Relaxed surfaces of RePt2 (P-3m1)

Miller indices refer to the conventional cell with roughly a = 2.7 Å, c = 6.7 Å. A slab's termination, or an adsorbate's site, needn't be the most stable one. Unless it was free, the lattice is the bulk crystal's, which may come from another functional.

A (0001) slab (4 Pt and 2 Re atoms), relaxed in LDA:
6
Lattice="2.7399 0 0 -1.3699 2.3728 0 0 0 25.5767" pbc="T T F"
Pt 1.37 0.791 7.271
Re 0 0 9.462
Pt 0 1.582 11.609
Pt 1.37 0.791 13.968
Re 0 0 16.115
Pt 0 1.582 18.305

A (01-11) slab (14 Pt and 7 Re atoms), relaxed in LDA:
21
Lattice="2.7399 0 0 -1.3699 7.1132 0 0 0 27.9812" pbc="T T F"
Pt 1.37 2.269 7.244
Pt -0.002 4.792 7.254
Re 1.369 7.097 7.417
Re 1.37 0.835 9.466
Pt -0.001 3.124 9.542
Pt 1.368 5.574 9.505
Pt -0.001 6.4 11.723
Re 0 1.595 11.761
Pt 1.37 3.911 11.78
Pt -0.002 0.056 13.958
Re 1.37 2.374 13.991
Pt 0.002 4.693 14.023
Pt 1.37 0.838 16.201
Re 0 3.154 16.22
Pt 1.371 5.463 16.259
Pt 0.001 1.625 18.439
Re 1.37 3.914 18.515
Pt 0.002 6.288 18.476
Re 0.001 4.765 20.564
Pt 1.37 2.48 20.737
Pt 1.372 7.07 20.728

A (01-12) slab (16 Pt and 8 Re atoms), relaxed in LDA:
24
Lattice="2.7399 0 0 0 8.2151 0 0 0 29.3" pbc="T T F"
Pt 1.37 2.075 7.301
Re 0 8.207 8.041
Pt 1.37 5.991 8.455
Pt 0 3.65 9.129
Re 1.37 1.384 9.811
Pt 0 7.331 10.462
Pt 1.37 4.972 11.119
Re 0 2.752 11.735
Pt 1.37 0.519 12.367
Pt 0 6.341 13.075
Re 1.37 4.124 13.676
Pt 0 1.883 14.28
Pt 1.37 7.711 15.02
Re 0 5.47 15.624
Pt 1.37 3.253 16.225
Pt 0 0.86 16.933
Re 1.37 6.843 17.565
Pt 0 4.623 18.181
Pt 1.37 2.264 18.838
Re 0 8.211 19.489
Pt 1.37 5.944 20.171
Pt 0 3.603 20.845
Re 1.37 1.387 21.259
Pt 0 7.519 21.999
